Relaxed structures: Fm-3m Cu(111) on P4/nmm BaHCl(001)

14 cells of Cu(111) on 4 of BaHCl(001), with [1-21] along [100]; the film is strained by −0.1% and −1.1% in the plane and +0.4% along its normal. The learned potential PET-MAD placed the film on the substrate, for up to three pairs of terminations. DFT then relaxed up to 6 Å on each side of the interface, with the rest of the substrate held and the rest of the film rigid, and the same atoms of each slab alone.

The interface (Ba24Cl24Cu84H24), relaxed in r2SCAN+rVV10:
156
Lattice="4.369 0 0 0 17.4762 0 0 0 46.08" pbc="T T F"
Cl 2.185 0.002 7.078
Cl 2.185 4.371 7.078
Cl 2.185 8.74 7.078
Cl 2.185 13.109 7.078
Ba 0.003 2.184 8.116
Ba 0.003 6.553 8.116
Ba 0.003 10.922 8.116
Ba 0.003 15.291 8.116
H 2.18 2.182 9.61
H 4.368 4.366 9.61
H 2.18 6.551 9.61
H 4.368 8.735 9.61
H 2.18 10.921 9.61
H 4.368 13.104 9.61
H 2.18 15.29 9.61
H 4.368 17.473 9.61
Ba 2.181 0.002 11.098
Ba 2.181 4.371 11.098
Ba 2.181 8.74 11.098
Ba 2.181 13.109 11.098
Cl 0 2.184 12.09
Cl 0 6.554 12.09
Cl 0 10.923 12.09
Cl 0 15.292 12.09
Cl 2.185 0 14.292
Cl 2.185 4.369 14.292
Cl 2.185 8.738 14.292
Cl 2.185 13.107 14.292
Ba 0 2.184 15.288
Ba 0 6.554 15.288
Ba 0 10.923 15.288
Ba 0 15.292 15.288
H 0 0 16.785
H 2.185 2.184 16.785
H 0 4.369 16.785
H 2.185 6.554 16.785
H 0 8.738 16.785
H 2.185 10.923 16.785
H 0 13.107 16.785
H 2.185 15.292 16.785
Ba 2.185 0 18.282
Ba 2.185 4.369 18.282
Ba 2.185 8.738 18.282
Ba 2.185 13.107 18.282
Cl 0 2.184 19.278
Cl 0 6.554 19.278
Cl 0 10.923 19.278
Cl 0 15.292 19.278
Cl 2.185 0 21.48
Cl 2.185 4.369 21.48
Cl 2.185 8.738 21.48
Cl 2.185 13.107 21.48
Ba 4.367 2.179 22.472
Ba 4.367 6.556 22.471
Ba 4.367 10.926 22.468
Ba 4.367 15.289 22.469
H 2.182 2.179 23.949
H 2.182 6.556 23.947
H 2.181 10.923 23.95
H 4.366 13.108 23.946
H 4.367 4.367 23.951
H 4.366 8.749 23.953
H 2.181 15.291 23.951
H 4.366 17.463 23.955
Ba 2.182 4.367 25.434
Ba 2.181 8.745 25.439
Ba 2.18 13.107 25.439
Ba 2.181 17.466 25.445
Cl 4.364 2.17 26.245
Cl 4.365 6.562 26.239
Cl 4.362 10.944 26.277
Cl 4.362 15.27 26.284
Cu 0.013 1.803 28.72
Cu 0.013 6.792 28.717
Cu 0.014 11.787 28.746
Cu 0.015 14.282 28.762
Cu 0.02 16.794 28.839
Cu 2.197 0.543 28.886
Cu 2.198 3.066 28.884
Cu 0.022 4.299 28.873
Cu 2.198 5.528 28.886
Cu 2.198 8.054 28.886
Cu 0.021 9.278 28.852
Cu 2.198 10.527 28.88
Cu 2.194 13.037 28.882
Cu 2.198 15.541 28.879
Cu 3.667 13.034 30.84
Cu 3.662 0.564 30.861
Cu 1.449 1.804 30.875
Cu 3.658 3.035 30.876
Cu 1.46 4.296 30.909
Cu 3.658 5.559 30.876
Cu 1.449 6.791 30.874
Cu 3.66 8.029 30.865
Cu 1.46 9.295 30.902
Cu 3.659 10.547 30.877
Cu 1.453 11.781 30.878
Cu 1.454 14.289 30.88
Cu 3.66 15.526 30.877
Cu 1.46 16.774 30.899
Cu 0.704 0.551 32.931
Cu 2.885 1.797 32.921
Cu 0.704 3.046 32.94
Cu 2.894 4.296 32.922
Cu 0.704 5.546 32.939
Cu 2.885 6.795 32.923
Cu 0.705 8.041 32.933
Cu 2.893 9.289 32.921
Cu 0.705 10.541 32.941
Cu 2.888 11.792 32.916
Cu 0.703 13.035 32.925
Cu 2.889 14.277 32.916
Cu 0.705 15.529 32.942
Cu 2.893 16.781 32.92
Cu 2.131 0.551 34.99
Cu 4.316 1.8 34.99
Cu 2.131 3.048 34.99
Cu 4.316 4.296 34.99
Cu 2.131 5.545 34.99
Cu 4.316 6.793 34.99
Cu 2.131 8.041 34.99
Cu 4.316 9.289 34.99
Cu 2.131 10.538 34.99
Cu 4.316 11.786 34.99
Cu 2.131 13.034 34.99
Cu 4.316 14.283 34.99
Cu 2.131 15.531 34.99
Cu 4.316 16.779 34.99
Cu 3.578 0.545 37.03
Cu 1.394 1.793 37.03
Cu 3.578 3.041 37.03
Cu 1.394 4.29 37.03
Cu 3.578 5.538 37.03
Cu 1.394 6.786 37.03
Cu 3.578 8.035 37.03
Cu 1.394 9.283 37.03
Cu 3.578 10.531 37.03
Cu 1.394 11.779 37.03
Cu 3.578 13.028 37.03
Cu 1.394 14.276 37.03
Cu 3.578 15.524 37.03
Cu 1.394 16.773 37.03
Cu 0.659 0.545 39.066
Cu 2.844 1.793 39.066
Cu 0.659 3.042 39.066
Cu 2.844 4.29 39.066
Cu 0.659 5.538 39.066
Cu 2.844 6.787 39.066
Cu 0.659 8.035 39.066
Cu 2.844 9.283 39.066
Cu 0.659 10.532 39.066
Cu 2.844 11.78 39.066
Cu 0.659 13.028 39.066
Cu 2.844 14.276 39.066
Cu 0.659 15.525 39.066
Cu 2.844 16.773 39.066

The strained slab of Fm-3m Cu(111) alone (Cu84), relaxed in r2SCAN+rVV10:
84
Lattice="4.369 0 0 0 17.4762 0 0 0 24" pbc="T T F"
Cu 2.207 0.55 6.864
Cu 0.022 1.799 6.864
Cu 2.207 3.047 6.864
Cu 0.022 4.295 6.864
Cu 2.207 5.544 6.864
Cu 0.022 6.792 6.864
Cu 2.207 8.04 6.864
Cu 0.022 9.289 6.864
Cu 2.207 10.537 6.864
Cu 0.022 11.785 6.864
Cu 2.207 13.033 6.864
Cu 0.022 14.282 6.864
Cu 2.207 15.53 6.865
Cu 0.022 16.778 6.865
Cu 3.655 0.55 8.91
Cu 1.47 1.798 8.91
Cu 3.655 3.046 8.91
Cu 1.47 4.295 8.91
Cu 3.655 5.543 8.91
Cu 1.47 6.791 8.91
Cu 3.655 8.04 8.91
Cu 1.47 9.288 8.91
Cu 3.655 10.536 8.91
Cu 1.47 11.784 8.91
Cu 3.655 13.033 8.91
Cu 1.47 14.281 8.91
Cu 3.655 15.53 8.91
Cu 1.47 16.778 8.91
Cu 0.721 0.549 10.961
Cu 2.905 1.798 10.961
Cu 0.721 3.046 10.961
Cu 2.906 4.294 10.961
Cu 0.721 5.543 10.961
Cu 2.906 6.791 10.961
Cu 0.721 8.039 10.961
Cu 2.906 9.287 10.961
Cu 0.721 10.536 10.961
Cu 2.905 11.784 10.961
Cu 0.721 13.032 10.961
Cu 2.906 14.281 10.961
Cu 0.721 15.529 10.961
Cu 2.906 16.777 10.961
Cu 2.159 0.549 13.02
Cu 4.344 1.797 13.02
Cu 2.159 3.045 13.02
Cu 4.344 4.294 13.02
Cu 2.159 5.542 13.02
Cu 4.344 6.79 13.02
Cu 2.159 8.039 13.02
Cu 4.344 9.287 13.02
Cu 2.159 10.535 13.02
Cu 4.344 11.784 13.02
Cu 2.159 13.032 13.02
Cu 4.344 14.28 13.02
Cu 2.159 15.528 13.02
Cu 4.344 16.777 13.02
Cu 3.606 0.542 15.06
Cu 1.422 1.79 15.06
Cu 3.606 3.039 15.06
Cu 1.422 4.287 15.06
Cu 3.606 5.535 15.06
Cu 1.422 6.784 15.06
Cu 3.606 8.032 15.06
Cu 1.422 9.28 15.06
Cu 3.606 10.529 15.06
Cu 1.422 11.777 15.06
Cu 3.606 13.025 15.06
Cu 1.422 14.274 15.06
Cu 3.606 15.522 15.06
Cu 1.422 16.77 15.06
Cu 0.687 0.543 17.096
Cu 2.872 1.791 17.096
Cu 0.687 3.039 17.096
Cu 2.872 4.287 17.096
Cu 0.687 5.536 17.096
Cu 2.872 6.784 17.096
Cu 0.687 8.032 17.096
Cu 2.872 9.281 17.096
Cu 0.687 10.529 17.096
Cu 2.872 11.777 17.096
Cu 0.687 13.025 17.096
Cu 2.872 14.274 17.096
Cu 0.687 15.522 17.096
Cu 2.872 16.77 17.096
